Relaxed structures: Fm-3m Ca(100) on P4/mmm NbIr(110)

1 cell of Ca(100) on 1 of NbIr(110), with [01-1] along [001]; the film is strained by +2.7% and −1.8% in the plane and −0.8% along its normal. The learned potential PET-MAD placed the film on the substrate, for up to three pairs of terminations. DFT then relaxed up to 6 Å on each side of the interface, with the rest of the substrate held and the rest of the film rigid, and the same atoms of each slab alone.

The interface (5 Ca, 6 Ir and 6 Nb atoms), relaxed in r2SCAN+rVV10:
17
Lattice="3.857 0 0 0 4.0346 0 0 0 38.4" pbc="T T F"
Nb 0.003 2.021 7.381
Ir 1.929 0.002 7.484
Nb 0.002 0.004 9.43
Ir 1.926 2.019 9.411
Nb 3.854 2.021 11.448
Ir 1.926 0.002 11.458
Nb 3.856 0.004 13.483
Ir 1.934 2.021 13.479
Ir 1.937 0.006 15.515
Nb 0.037 2.024 15.485
Ir 2.018 2.026 17.422
Nb 3.631 0.01 17.606
Ca 1.423 2.042 20.125
Ca 3.328 0.036 23.064
Ca 1.39 2.057 25.818
Ca 3.316 0.036 28.555
Ca 1.39 2.049 31.217

The slab of P4/mmm NbIr(110) alone (6 Ir and 6 Nb atoms), relaxed in r2SCAN+rVV10:
12
Lattice="3.857 0 0 0 4.0346 0 0 0 24" pbc="T T F"
Nb 0.003 2.021 6.903
Ir 1.929 0.002 7.005
Ir 1.926 2.019 8.932
Nb 0.002 0.004 8.951
Ir 1.926 0.002 10.98
Nb 3.854 2.021 10.97
Nb 3.854 0.003 13.016
Ir 1.933 2.019 13.004
Ir 1.94 0.002 15.025
Nb 0.026 2.019 15.027
Ir 2.011 2.021 16.953
Nb 3.647 0.001 17.084

The strained slab of Fm-3m Ca(100) alone (5 Ca atoms), relaxed in r2SCAN+rVV10:
5
Lattice="3.857 0 0 0 4.0346 0 0 0 24" pbc="T T F"
Ca 1.431 2.062 6.602
Ca 3.359 0.048 9.267
Ca 1.428 2.075 11.998
Ca 3.354 0.054 14.736
Ca 1.428 2.067 17.398
